Relaxed structures from a DFT study of Ni on Hf's site in HfO2 (P21/c)

They can include metastable forms and reference structures, such as a clean host or a free molecule. Learned potentials proposed many of the starting structures, and made any amorphous part.

A periodic cell (Hf47NiO96, net moment 2 μB), relaxed in HSE06:
144
Lattice="-4.2463 10.3485 -5.2284 4.2463 10.3485 5.2284 11.134 -5.1742 -5.2284" pbc="T T T"
Hf 7.728 7.562 -8.994
O 6.106 6.619 -8.156
O 6.713 9.102 -7.733
O 6.682 4.052 -7.617
O 3.41 6.863 -7.06
O 8.522 1.711 -7.041
O 8.497 6.768 -7.032
Hf 5.155 7.912 -6.788
Hf -0.011 7.982 -6.754
Hf 5.151 2.85 -6.731
Hf 7.329 0.217 -6.314
Hf 2.216 5.392 -6.313
Hf 2.234 10.54 -6.308
Hf 7.336 10.556 -6.321
O 9.043 -0.884 -6.025
O 3.9 4.269 -5.997
O 9.02 4.295 -5.994
Ni 7.394 5.198 -6.003
O 3.934 9.442 -6.017
O 9.018 9.382 -6.002
O -1.202 9.467 -6.002
O 10.925 -3.842 -5.41
O 5.865 6.389 -5.429
O 5.765 1.307 -5.342
O 10.898 1.338 -5.345
O 0.643 6.504 -5.34
O 10.903 6.514 -5.344
O 0.65 11.671 -5.333
O 5.785 11.662 -5.344
O 10.884 11.68 -5.342
O 1.119 9.014 -5.109
O 6.239 8.972 -5.128
O 6.222 3.778 -5.045
O 8.085 6.017 -4.489
O 8.093 0.896 -4.444
O 2.981 6.078 -4.449
O -2.171 11.239 -4.39
O 2.968 11.223 -4.426
O 8.099 11.221 -4.441
Hf 4.68 10.119 -4.154
Hf 9.783 -0.211 -4.139
Hf 4.685 4.945 -4.15
Hf 9.813 4.935 -4.135
Hf -0.452 10.136 -4.134
Hf 9.799 10.132 -4.132
Hf 9.819 15.354 -4.091
Hf 6.898 2.352 -3.68
Hf 12.027 2.365 -3.698
Hf 1.779 7.546 -3.701
Hf 6.896 7.524 -3.742
Hf 12.025 7.539 -3.701
Hf 1.785 12.714 -3.707
Hf 6.929 12.722 -3.686
Hf 12.02 12.754 -3.675
O 8.576 -1.654 -3.391
O 3.481 3.476 -3.388
O 8.61 3.474 -3.382
O -1.636 8.647 -3.397
O 8.611 8.62 -3.421
O 3.481 8.651 -3.397
O -1.653 13.814 -3.36
O 3.483 13.821 -3.404
O 8.642 13.831 -3.392
O 5.331 6.439 -2.766
O 5.329 1.249 -2.72
O 10.455 1.256 -2.728
O 0.196 6.444 -2.726
O 10.453 6.422 -2.739
O 0.185 11.617 -2.718
O 5.339 11.608 -2.736
O 10.461 11.628 -2.727
O 5.326 16.784 -2.727
O 5.797 -1.26 -2.497
O 0.671 3.928 -2.507
O 5.796 3.916 -2.468
O 10.941 3.905 -2.493
O 0.676 9.102 -2.495
O 5.814 9.085 -2.512
O 10.916 9.097 -2.505
O 0.687 14.272 -2.484
O 5.807 14.267 -2.498
O 7.662 6.836 -1.868
O 2.519 1.697 -1.817
O 7.658 1.691 -1.802
O 12.785 1.679 -1.824
O 2.53 6.869 -1.826
O 12.77 6.879 -1.831
O 2.515 12.057 -1.818
O 7.669 12.051 -1.826
O 2.523 17.236 -1.823
Hf -0.901 2.809 -1.55
Hf 4.231 2.797 -1.516
Hf 9.363 2.797 -1.514
Hf -0.916 7.985 -1.528
Hf 4.241 7.977 -1.534
Hf 9.35 7.964 -1.534
Hf -0.823 13.182 -1.515
Hf 4.236 13.154 -1.527
Hf 1.336 0.209 -1.094
Hf 1.33 5.398 -1.091
Hf 6.464 5.383 -1.088
Hf 11.596 5.383 -1.078
Hf 1.34 10.562 -1.086
Hf 6.471 10.573 -1.102
Hf 1.341 15.767 -1.079
O 3.025 4.271 -0.771
O 8.167 4.278 -0.776
O 13.303 4.295 -0.779
O 8.16 9.442 -0.794
O 3.041 9.457 -0.791
O 3.043 14.652 -0.792
O 4.891 6.496 -0.129
O 10.006 6.498 -0.122
O 4.892 11.677 -0.13
O 5.354 3.84 0.134
O 10.494 3.836 0.121
O 0.219 3.851 0.097
O 0.218 9.022 0.112
O 5.361 9.014 0.114
O 10.486 9.012 0.11
O 0.24 14.203 0.111
O 5.356 14.194 0.117
O 0.235 19.38 0.15
O 2.079 6.056 0.79
O 7.214 6.067 0.786
O 12.319 6.059 0.785
O 2.08 11.226 0.794
O 7.21 11.235 0.784
O 2.072 16.435 0.799
Hf 3.778 4.948 1.095
Hf 8.926 4.96 1.089
Hf 3.795 10.13 1.085
Hf 8.919 10.132 1.082
Hf 3.787 15.32 1.085
Hf 6.019 7.544 1.522
Hf 11.149 7.551 1.528
Hf 6.025 12.722 1.52
O 2.6 8.644 1.828
O 7.72 8.655 1.83
O 2.594 13.826 1.81
O 4.452 6.43 2.496
O 4.455 11.609 2.471
O 4.917 9.092 2.743
Hf 3.341 7.987 3.719

A periodic cell (Hf47NiO96, charge -1, net moment 1 μB), relaxed in HSE06:
144
Lattice="-4.2463 10.3485 -5.2284 4.2463 10.3485 5.2284 11.134 -5.1742 -5.2284" pbc="T T T"
Hf 7.794 7.529 -8.94
O 6.216 6.424 -7.961
O 6.685 3.912 -7.721
O 6.691 9.091 -7.731
O 8.559 1.682 -7.063
O 3.419 6.88 -7.07
O 8.528 6.876 -7.05
Hf 5.118 7.971 -6.759
Hf 5.11 2.817 -6.738
Hf 0.007 7.93 -6.718
Hf 7.346 0.225 -6.312
Hf 2.203 5.44 -6.277
Hf 7.342 5.376 -6.308
Hf 2.208 10.522 -6.297
Hf 7.338 10.559 -6.315
O 9.047 -0.892 -6.014
O 3.915 4.292 -6.012
O 9.058 4.282 -6.015
O -1.179 9.449 -6.011
O 3.94 9.464 -6.019
O 9.047 9.463 -6.019
O 0.49 6.331 -5.534
O 10.905 1.318 -5.382
O 10.908 -3.85 -5.345
O 5.77 1.332 -5.339
O 5.775 6.506 -5.345
O 10.904 6.504 -5.346
O 0.654 11.65 -5.342
O 5.761 11.669 -5.343
O 10.892 11.673 -5.342
O 6.237 3.85 -5.109
O 1.126 8.897 -5.05
O 6.248 9.014 -5.109
O 8.094 0.894 -4.439
O 2.905 6.068 -4.422
O 8.098 6.058 -4.437
O -2.144 11.218 -4.429
O 2.96 11.218 -4.427
O 8.087 11.237 -4.435
Hf 9.806 -0.219 -4.151
Hf 4.588 5.005 -4.145
Hf 9.806 4.952 -4.139
Hf -0.398 10.073 -4.129
Hf 4.654 10.117 -4.142
Hf 9.797 10.135 -4.14
Hf 9.803 15.302 -4.143
Hf 6.882 2.379 -3.697
Hf 12.035 2.369 -3.707
Hf 6.902 7.535 -3.707
Hf 12.051 7.562 -3.7
Hf 1.773 12.714 -3.698
Hf 6.894 12.725 -3.693
Hf 12.034 12.711 -3.696
O 8.621 -1.696 -3.408
O 3.488 3.449 -3.403
O 8.603 3.471 -3.399
Ni 1.884 7.651 -3.413
O 3.469 8.621 -3.382
O 8.608 8.646 -3.405
O -1.653 8.65 -3.395
O -1.646 13.828 -3.415
O 3.483 13.82 -3.406
O 8.611 13.821 -3.399
O 0.318 6.527 -2.807
O 5.354 16.8 -2.785
O 5.322 1.246 -2.726
O 10.46 1.256 -2.743
O 5.337 6.437 -2.726
O 10.468 6.432 -2.738
O 0.204 11.623 -2.734
O 5.333 11.598 -2.732
O 10.46 11.606 -2.723
O 5.809 -1.266 -2.485
O 0.676 3.947 -2.509
O 5.799 3.913 -2.485
O 10.926 3.911 -2.494
O 5.796 9.092 -2.503
O 10.93 9.095 -2.495
O 0.673 14.266 -2.5
O 5.795 14.273 -2.496
O 0.67 9.147 -2.449
O 2.521 1.706 -1.81
O 7.636 1.685 -1.815
O 12.779 1.692 -1.831
O 2.532 6.918 -1.841
O 7.653 6.872 -1.824
O 12.783 6.879 -1.819
O 2.533 12.039 -1.83
O 7.648 12.055 -1.814
O 2.492 17.229 -1.825
Hf -0.888 2.81 -1.54
Hf 4.24 2.792 -1.526
Hf 9.346 2.791 -1.527
Hf -0.861 7.987 -1.548
Hf 4.26 7.994 -1.521
Hf 9.364 7.975 -1.531
Hf -0.893 13.145 -1.531
Hf 4.237 13.158 -1.52
Hf 1.361 0.207 -1.068
Hf 1.338 5.401 -1.134
Hf 6.461 5.382 -1.092
Hf 11.592 5.386 -1.097
Hf 1.342 10.576 -1.082
Hf 6.465 10.567 -1.086
Hf 1.338 15.727 -1.082
O 3.056 4.313 -0.819
O 8.172 4.284 -0.791
O 13.3 4.28 -0.792
O 3.054 9.465 -0.775
O 8.172 9.46 -0.792
O 3.001 14.584 -0.777
O 4.892 6.501 -0.122
O 10.026 6.499 -0.139
O 4.891 11.662 -0.118
O 0.248 3.844 0.101
O 5.354 3.832 0.119
O 10.492 3.837 0.115
O 0.24 9.011 0.135
O 5.376 9.017 0.119
O 10.489 9.018 0.119
O 0.223 14.19 0.119
O 5.364 14.154 0.116
O 0.239 19.358 0.119
O 7.207 6.048 0.792
O 2.095 6.08 0.751
O 12.345 6.056 0.78
O 2.092 11.236 0.808
O 7.207 11.223 0.797
O 2.081 16.403 0.793
Hf 3.791 4.962 1.078
Hf 8.929 4.957 1.092
Hf 3.8 10.134 1.095
Hf 8.916 10.117 1.102
Hf 3.847 15.364 1.056
Hf 6.031 7.541 1.534
Hf 11.158 7.543 1.515
Hf 6.021 12.715 1.524
O 2.603 8.647 1.829
O 7.735 8.635 1.827
O 2.614 13.836 1.828
O 4.434 6.429 2.489
O 4.457 11.611 2.501
O 4.925 9.093 2.734
Hf 3.359 7.97 3.701

A periodic cell (Hf47NiO96, charge -2, net moment 2 μB), relaxed in HSE06:
144
Lattice="-4.2463 10.3485 -5.2284 4.2463 10.3485 5.2284 11.134 -5.1742 -5.2284" pbc="T T T"
Hf 7.761 7.491 -8.885
O 6.066 6.557 -8.105
O 6.668 3.929 -7.779
O 6.684 9.115 -7.726
O 8.53 1.703 -7.054
O 3.38 6.891 -7.042
O 8.484 6.873 -7.048
Hf 5.162 2.859 -6.763
Hf 5.161 7.915 -6.754
Hf -0.016 7.972 -6.76
Hf 7.343 0.222 -6.32
Hf 2.216 5.394 -6.311
Hf 2.235 10.551 -6.311
Hf 7.336 10.566 -6.317
Ni 7.459 5.295 -6.143
O 9.053 -0.889 -6.023
O 3.912 4.295 -6.025
O 9.132 4.265 -6.002
O -1.188 9.468 -6.035
O 3.937 9.454 -6.015
O 9.059 9.487 -6.024
O 10.916 -3.864 -5.388
O 5.77 1.316 -5.355
O 10.901 1.33 -5.341
O 0.632 6.504 -5.347
O 5.708 6.529 -5.3
O 10.91 6.503 -5.339
O 0.652 11.678 -5.347
O 5.769 11.679 -5.345
O 10.889 11.692 -5.34
O 6.228 3.803 -5.101
O 1.121 9.009 -5.112
O 6.271 9.029 -5.117
O -2.157 11.219 -4.452
O 8.094 0.891 -4.445
O 2.946 6.042 -4.427
O 8.11 6.062 -4.366
O 2.962 11.221 -4.424
O 8.091 11.241 -4.433
Hf 4.719 4.98 -4.178
Hf 9.778 4.954 -4.162
Hf 4.682 10.12 -4.151
Hf 9.799 -0.228 -4.132
Hf -0.454 10.127 -4.142
Hf 9.802 10.136 -4.138
Hf 9.818 15.331 -4.118
Hf 6.898 2.374 -3.715
Hf 12.03 2.375 -3.702
Hf 1.777 7.536 -3.697
Hf 6.904 7.518 -3.737
Hf 12.025 7.546 -3.703
Hf 1.765 12.718 -3.696
Hf 6.914 12.726 -3.693
Hf 12.01 12.761 -3.688
O 8.571 -1.662 -3.398
O 3.497 3.474 -3.412
O 8.614 3.455 -3.398
O -1.618 8.622 -3.426
O 3.49 8.633 -3.407
O 8.617 8.65 -3.411
O -1.651 13.81 -3.408
O 3.484 13.813 -3.415
O 8.586 13.851 -3.403
O 5.334 1.259 -2.737
O 10.455 1.264 -2.731
O 0.219 6.411 -2.734
O 5.33 6.43 -2.71
O 10.469 6.439 -2.724
O 0.202 11.594 -2.731
O 5.332 11.612 -2.735
O 10.456 11.606 -2.729
O 5.319 16.781 -2.733
O 5.791 -1.251 -2.498
O 0.684 3.91 -2.494
O 5.815 3.923 -2.494
O 10.932 3.916 -2.497
O 0.689 9.088 -2.5
O 5.801 9.103 -2.503
O 10.937 9.094 -2.495
O 0.669 14.255 -2.498
O 5.793 14.273 -2.497
O 2.534 1.708 -1.831
O 7.648 1.702 -1.811
O 12.774 1.716 -1.816
O 2.521 6.882 -1.806
O 7.633 6.9 -1.801
O 12.785 6.876 -1.823
O 2.521 12.053 -1.821
O 7.66 12.066 -1.821
O 2.512 17.226 -1.818
Hf -0.883 2.8 -1.522
Hf 4.242 2.808 -1.538
Hf 9.359 2.803 -1.529
Hf -0.897 7.988 -1.519
Hf 4.244 7.977 -1.53
Hf 9.356 7.974 -1.535
Hf -0.975 13.104 -1.533
Hf 4.23 13.151 -1.532
Hf 1.342 0.217 -1.102
Hf 1.332 5.383 -1.079
Hf 6.459 5.396 -1.088
Hf 11.588 5.392 -1.088
Hf 1.329 10.557 -1.083
Hf 6.475 10.577 -1.104
Hf 1.313 15.728 -1.08
O 3.049 4.29 -0.79
O 8.172 4.298 -0.797
O 13.298 4.295 -0.796
O 3.061 9.477 -0.803
O 8.177 9.474 -0.8
O 3.038 14.641 -0.801
O 4.887 6.505 -0.106
O 9.998 6.502 -0.121
O 4.9 11.682 -0.129
O 0.228 3.833 0.12
O 5.364 3.843 0.118
O 10.485 3.843 0.115
O 0.299 9.015 0.125
O 5.372 9.015 0.11
O 10.487 9.013 0.113
O 0.232 14.195 0.128
O 5.352 14.193 0.115
O 0.25 19.374 0.089
O 2.08 6.048 0.804
O 7.201 6.047 0.803
O 12.307 6.055 0.785
O 2.096 11.239 0.791
O 7.208 11.227 0.792
O 2.067 16.4 0.796
Hf 3.788 4.941 1.102
Hf 8.922 4.961 1.085
Hf 3.803 10.136 1.076
Hf 8.925 10.136 1.08
Hf 3.779 15.314 1.086
Hf 6.016 7.541 1.529
Hf 11.155 7.551 1.531
Hf 6.037 12.733 1.521
O 2.619 8.643 1.815
O 7.732 8.636 1.81
O 2.61 13.816 1.821
O 4.443 6.425 2.504
O 4.464 11.606 2.478
O 4.931 9.091 2.717
Hf 3.351 7.988 3.706

A periodic cell (Hf47NiO96, net moment 2 μB), relaxed in DD-r2SCAN (22% exact exchange):
144
Lattice="-4.2408 10.328 -5.2028 4.2408 10.328 5.2028 11.0645 -5.164 -5.2028" pbc="T T T"
Hf 7.664 7.548 -8.95
O 6.053 6.599 -8.103
O 6.665 9.083 -7.698
O 6.638 4.042 -7.589
O 8.446 1.728 -6.988
O 8.426 6.764 -6.981
O 3.359 6.87 -7.007
Hf 5.109 7.897 -6.751
Hf 5.108 2.841 -6.698
Hf -0.029 7.964 -6.72
Hf 7.274 0.214 -6.283
Hf 2.185 5.38 -6.281
Hf 2.202 10.519 -6.278
Hf 7.279 10.533 -6.288
O 8.996 -0.861 -6.012
O 3.877 4.281 -5.986
O 8.973 4.305 -5.979
Ni 7.339 5.189 -5.981
O 3.911 9.445 -6.003
O 8.966 9.378 -5.985
O -1.2 9.468 -5.99
O 10.848 -3.833 -5.377
O 5.812 6.387 -5.393
O 5.715 1.307 -5.311
O 10.823 1.338 -5.313
O 0.617 6.495 -5.308
O 10.827 6.504 -5.312
O 5.735 11.643 -5.312
O 0.625 11.652 -5.303
O 10.808 11.66 -5.309
O 1.105 8.996 -5.088
O 6.2 8.958 -5.106
O 6.184 3.771 -5.028
O 8.027 0.877 -4.405
O 2.939 6.047 -4.409
O 8.021 5.992 -4.45
O -2.185 11.201 -4.356
O 2.926 11.183 -4.386
O 8.032 11.182 -4.402
Hf 9.725 -0.206 -4.118
Hf 4.654 4.94 -4.131
Hf 9.756 4.929 -4.115
Hf -0.461 10.12 -4.114
Hf 4.646 10.105 -4.131
Hf 9.741 10.116 -4.11
Hf 9.762 15.327 -4.072
Hf 6.852 2.354 -3.663
Hf 11.957 2.364 -3.68
Hf 1.757 7.536 -3.682
Hf 6.848 7.516 -3.721
Hf 11.953 7.529 -3.683
Hf 1.764 12.693 -3.689
Hf 6.884 12.702 -3.668
Hf 11.947 12.736 -3.655
O 8.537 -1.668 -3.391
O 3.468 3.452 -3.389
O 8.571 3.451 -3.382
O -1.625 8.612 -3.396
O 3.468 8.615 -3.397
O 8.572 8.586 -3.418
O -1.643 13.771 -3.356
O 3.47 13.775 -3.404
O 8.605 13.785 -3.392
O 5.288 1.246 -2.702
O 10.39 1.252 -2.709
O 0.181 6.43 -2.707
O 5.291 6.425 -2.744
O 10.388 6.408 -2.719
O 0.17 11.593 -2.7
O 5.298 11.584 -2.717
O 10.396 11.602 -2.707
O 5.286 16.75 -2.708
O 5.768 -1.254 -2.49
O 0.667 3.923 -2.499
O 5.768 3.911 -2.462
O 10.887 3.9 -2.485
O 0.672 9.086 -2.487
O 5.786 9.069 -2.504
O 10.863 9.08 -2.497
O 0.683 14.246 -2.476
O 5.777 14.242 -2.49
O 2.488 1.714 -1.793
O 7.6 1.709 -1.775
O 12.705 1.693 -1.798
O 7.607 6.841 -1.842
O 2.498 6.876 -1.799
O 12.689 6.886 -1.805
O 7.613 12.046 -1.799
O 2.483 12.054 -1.791
O 2.491 17.223 -1.796
Hf -0.899 2.801 -1.541
Hf 4.208 2.789 -1.509
Hf 9.313 2.79 -1.506
Hf 9.303 7.946 -1.525
Hf -0.913 7.966 -1.52
Hf 4.217 7.959 -1.525
Hf 4.212 13.126 -1.519
Hf -0.819 13.155 -1.506
Hf 1.324 0.207 -1.089
Hf 1.319 5.385 -1.086
Hf 6.426 5.37 -1.082
Hf 11.535 5.37 -1.073
Hf 1.329 10.538 -1.081
Hf 6.434 10.55 -1.095
Hf 1.33 15.735 -1.073
O 3.021 4.282 -0.782
O 8.138 4.289 -0.788
O 13.25 4.306 -0.793
O 8.131 9.442 -0.806
O 3.039 9.46 -0.805
O 3.039 14.643 -0.805
O 4.859 6.486 -0.122
O 9.952 6.488 -0.115
O 4.861 11.657 -0.123
O 0.225 3.841 0.093
O 5.334 3.832 0.128
O 10.45 3.829 0.116
O 0.226 9.003 0.107
O 5.342 8.996 0.108
O 10.442 8.993 0.105
O 0.246 14.175 0.107
O 5.336 14.166 0.112
O 0.242 19.34 0.142
O 2.057 6.025 0.804
O 7.167 6.037 0.8
O 12.25 6.03 0.799
O 2.057 11.185 0.808
O 7.163 11.195 0.798
O 2.051 16.385 0.813
Hf 3.764 4.943 1.09
Hf 8.887 4.954 1.085
Hf 3.781 10.115 1.08
Hf 8.88 10.116 1.078
Hf 3.772 15.294 1.081
Hf 5.991 7.534 1.515
Hf 11.098 7.54 1.521
Hf 5.999 12.702 1.513
O 2.606 8.609 1.802
O 7.701 8.619 1.805
O 2.601 13.78 1.784
O 4.43 6.416 2.49
O 4.434 11.585 2.465
O 4.907 9.077 2.723
Hf 3.338 7.969 3.701

A periodic cell (Hf47NiO96, charge -1, net moment 1 μB), relaxed in DD-r2SCAN (22% exact exchange):
144
Lattice="-4.2408 10.328 -5.2028 4.2408 10.328 5.2028 11.0645 -5.164 -5.2028" pbc="T T T"
Hf 7.728 7.521 -8.897
O 6.155 6.413 -7.918
O 6.635 3.909 -7.688
O 6.641 9.077 -7.699
O 8.48 1.702 -7.012
O 3.368 6.887 -7.021
O 8.452 6.884 -6.999
Hf 5.066 2.811 -6.704
Hf -0.012 7.915 -6.686
Hf 5.074 7.955 -6.726
Hf 7.288 0.224 -6.282
Hf 7.285 5.365 -6.277
Hf 2.176 10.499 -6.266
Hf 7.282 10.538 -6.285
Hf 2.171 5.43 -6.246
O 8.998 -0.868 -6.003
O 3.891 4.306 -5.999
O 9.008 4.295 -6.002
O -1.175 9.454 -6
O 3.915 9.466 -6.006
O 8.998 9.466 -6.007
O 0.468 6.33 -5.494
O 10.832 -3.837 -5.314
O 5.718 1.334 -5.308
O 10.829 1.321 -5.349
O 5.724 6.497 -5.314
O 10.827 6.495 -5.315
O 0.628 11.633 -5.311
O 5.711 11.651 -5.312
O 10.815 11.655 -5.311
O 6.197 3.843 -5.088
O 6.209 8.997 -5.09
O 1.115 8.881 -5.03
O 8.027 0.876 -4.401
O 2.865 6.047 -4.385
O 8.031 6.03 -4.398
O -2.16 11.18 -4.391
O 2.918 11.18 -4.389
O 8.019 11.199 -4.397
Hf 9.747 -0.212 -4.131
Hf 9.746 4.947 -4.12
Hf 4.553 5.002 -4.124
Hf -0.408 10.061 -4.108
Hf 4.621 10.106 -4.122
Hf 9.738 10.121 -4.119
Hf 9.744 15.278 -4.122
Hf 6.835 2.38 -3.679
Hf 11.962 2.37 -3.69
Hf 6.855 7.526 -3.69
Hf 11.977 7.552 -3.683
Hf 1.751 12.695 -3.681
Hf 6.848 12.707 -3.675
Hf 11.961 12.692 -3.679
O 8.582 -1.709 -3.409
O 3.474 3.426 -3.405
O 8.563 3.448 -3.399
Ni 1.861 7.642 -3.409
O -1.644 8.618 -3.397
O 3.454 8.596 -3.379
O 8.569 8.612 -3.406
O -1.637 13.787 -3.415
O 3.469 13.775 -3.408
O 8.571 13.778 -3.399
O 0.292 6.508 -2.783
O 5.312 16.767 -2.764
O 5.28 1.244 -2.707
O 10.394 1.255 -2.724
O 5.295 6.426 -2.709
O 10.4 6.419 -2.72
O 0.187 11.601 -2.716
O 5.292 11.576 -2.714
O 10.392 11.584 -2.705
O 5.779 -1.259 -2.479
O 0.671 3.939 -2.502
O 5.768 3.91 -2.479
O 10.87 3.907 -2.488
O 5.767 9.078 -2.496
O 10.875 9.081 -2.488
O 0.668 14.243 -2.494
O 5.764 14.251 -2.488
O 0.665 9.132 -2.446
O 2.488 1.726 -1.785
O 7.579 1.702 -1.789
O 12.698 1.709 -1.806
O 2.499 6.925 -1.819
O 7.595 6.881 -1.798
O 12.699 6.887 -1.793
O 2.501 12.036 -1.806
O 7.59 12.054 -1.787
O 2.461 17.216 -1.799
Hf -0.888 2.803 -1.531
Hf 4.215 2.786 -1.518
Hf 9.296 2.785 -1.52
Hf -0.86 7.969 -1.543
Hf 4.235 7.979 -1.515
Hf 9.314 7.959 -1.523
Hf -0.893 13.119 -1.524
Hf 4.212 13.131 -1.513
Hf 1.35 0.206 -1.064
Hf 1.324 5.389 -1.13
Hf 6.423 5.371 -1.088
Hf 11.529 5.375 -1.092
Hf 6.428 10.546 -1.081
Hf 1.328 10.552 -1.078
Hf 1.325 15.696 -1.078
O 3.051 4.327 -0.834
O 8.142 4.298 -0.805
O 13.245 4.293 -0.805
O 3.047 9.466 -0.787
O 8.143 9.464 -0.806
O 2.994 14.576 -0.791
O 4.861 6.495 -0.117
O 9.969 6.49 -0.132
O 4.859 11.645 -0.112
O 0.254 3.838 0.095
O 5.334 3.826 0.113
O 10.446 3.831 0.109
O 0.244 8.995 0.127
O 5.356 9 0.112
O 10.443 9.001 0.112
O 5.343 14.129 0.11
O 0.227 14.163 0.113
O 0.244 19.321 0.113
O 7.159 6.019 0.805
O 12.273 6.029 0.791
O 2.075 6.056 0.76
O 2.068 11.196 0.82
O 7.159 11.184 0.81
O 2.057 16.353 0.806
Hf 3.776 4.958 1.072
Hf 8.888 4.954 1.087
Hf 3.784 10.12 1.09
Hf 8.876 10.103 1.096
Hf 3.828 15.337 1.054
Hf 6.003 7.533 1.526
Hf 11.105 7.534 1.507
Hf 5.992 12.696 1.516
O 2.608 8.614 1.804
O 7.716 8.601 1.8
O 2.618 13.791 1.802
O 4.413 6.417 2.482
O 4.435 11.587 2.494
O 4.915 9.079 2.716
Hf 3.354 7.954 3.683

A periodic cell (Hf47NiO96, charge -2, net moment 2 μB), relaxed in DD-r2SCAN (22% exact exchange):
144
Lattice="-4.2408 10.328 -5.2028 4.2408 10.328 5.2028 11.0645 -5.164 -5.2028" pbc="T T T"
Hf 7.695 7.479 -8.84
O 6.009 6.539 -8.054
O 6.618 3.927 -7.739
O 6.633 9.099 -7.692
O 8.453 1.72 -7.001
O 3.329 6.898 -6.989
O 8.406 6.877 -6.993
Hf 5.117 2.85 -6.728
Hf 5.114 7.9 -6.719
Hf -0.035 7.954 -6.725
Hf 7.286 0.219 -6.288
Hf 2.184 5.381 -6.279
Hf 2.201 10.529 -6.279
Hf 7.279 10.542 -6.286
Ni 7.393 5.284 -6.116
O 9.004 -0.866 -6.01
O 3.887 4.306 -6.011
O 9.079 4.278 -5.987
O -1.187 9.47 -6.021
O 3.911 9.456 -6.001
O 9.01 9.489 -6.012
O 10.839 -3.853 -5.354
O 5.719 1.317 -5.322
O 10.824 1.331 -5.308
O 0.607 6.495 -5.314
O 5.663 6.517 -5.274
O 10.834 6.493 -5.306
O 0.625 11.658 -5.314
O 5.718 11.659 -5.312
O 10.813 11.672 -5.308
O 6.19 3.796 -5.08
O 1.106 8.991 -5.091
O 6.228 9.009 -5.095
O 8.026 0.871 -4.405
O 2.907 6.013 -4.388
O -2.173 11.18 -4.413
O 2.918 11.18 -4.383
O 8.023 11.198 -4.392
O 8.037 6.026 -4.321
Hf 4.685 4.973 -4.157
Hf 9.74 -0.223 -4.111
Hf 9.716 4.948 -4.14
Hf -0.463 10.112 -4.12
Hf 4.647 10.105 -4.128
Hf 9.743 10.12 -4.116
Hf 9.758 15.304 -4.096
Hf 6.851 2.374 -3.696
Hf 11.957 2.375 -3.682
Hf 1.755 7.525 -3.678
Hf 6.857 7.507 -3.718
Hf 11.952 7.534 -3.684
Hf 1.742 12.697 -3.676
Hf 6.866 12.705 -3.674
Hf 11.939 12.74 -3.668
O 8.531 -1.676 -3.398
O 3.483 3.449 -3.411
O 8.576 3.427 -3.397
O -1.608 8.588 -3.425
O 3.474 8.598 -3.405
O 8.578 8.613 -3.411
O -1.64 13.764 -3.407
O 3.47 13.766 -3.414
O 8.55 13.802 -3.405
O 5.292 1.255 -2.717
O 10.389 1.26 -2.71
O 0.202 6.397 -2.714
O 5.288 6.416 -2.693
O 10.401 6.425 -2.705
O 0.185 11.57 -2.711
O 5.29 11.587 -2.715
O 10.39 11.583 -2.71
O 5.278 16.746 -2.713
O 5.76 -1.246 -2.489
O 0.678 3.905 -2.486
O 5.784 3.918 -2.485
O 10.876 3.912 -2.488
O 0.684 9.073 -2.492
O 5.771 9.087 -2.495
O 10.881 9.079 -2.487
O 0.663 14.23 -2.489
O 5.763 14.247 -2.489
O 2.501 1.725 -1.804
O 7.589 1.72 -1.782
O 12.691 1.733 -1.787
O 2.489 6.888 -1.779
O 7.574 6.909 -1.771
O 12.701 6.884 -1.795
O 2.488 12.05 -1.792
O 7.602 12.062 -1.793
O 2.479 17.213 -1.79
Hf -0.883 2.792 -1.514
Hf 4.217 2.801 -1.529
Hf 9.309 2.795 -1.519
Hf -0.898 7.973 -1.508
Hf 4.219 7.958 -1.521
Hf 9.306 7.956 -1.525
Hf -0.975 13.075 -1.523
Hf 4.205 13.123 -1.522
Hf 1.329 0.215 -1.095
Hf 1.318 5.37 -1.072
Hf 6.422 5.384 -1.082
Hf 11.525 5.379 -1.081
Hf 1.317 10.534 -1.077
Hf 6.437 10.553 -1.097
Hf 1.3 15.694 -1.073
O 3.043 4.301 -0.801
O 8.143 4.311 -0.809
O 13.243 4.307 -0.808
O 3.056 9.479 -0.815
O 8.148 9.477 -0.813
O 3.034 14.634 -0.813
O 4.854 6.495 -0.099
O 9.942 6.492 -0.113
O 4.868 11.662 -0.121
O 0.233 3.824 0.116
O 5.343 3.834 0.113
O 10.439 3.834 0.111
O 0.302 8.995 0.12
O 5.352 8.996 0.106
O 10.441 8.994 0.108
O 0.235 14.165 0.123
O 5.331 14.164 0.111
O 0.254 19.334 0.086
O 2.057 6.018 0.819
O 7.153 6.015 0.818
O 12.235 6.024 0.801
O 2.073 11.198 0.806
O 7.159 11.185 0.807
O 2.045 16.35 0.811
Hf 3.772 4.936 1.098
Hf 8.881 4.955 1.082
Hf 3.788 10.12 1.073
Hf 8.885 10.12 1.077
Hf 3.763 15.287 1.083
Hf 5.988 7.53 1.522
Hf 11.102 7.54 1.525
Hf 6.009 12.712 1.514
O 2.624 8.607 1.79
O 7.712 8.6 1.784
O 2.615 13.77 1.795
O 4.421 6.411 2.498
O 4.442 11.583 2.473
O 4.92 9.076 2.701
Hf 3.346 7.97 3.689
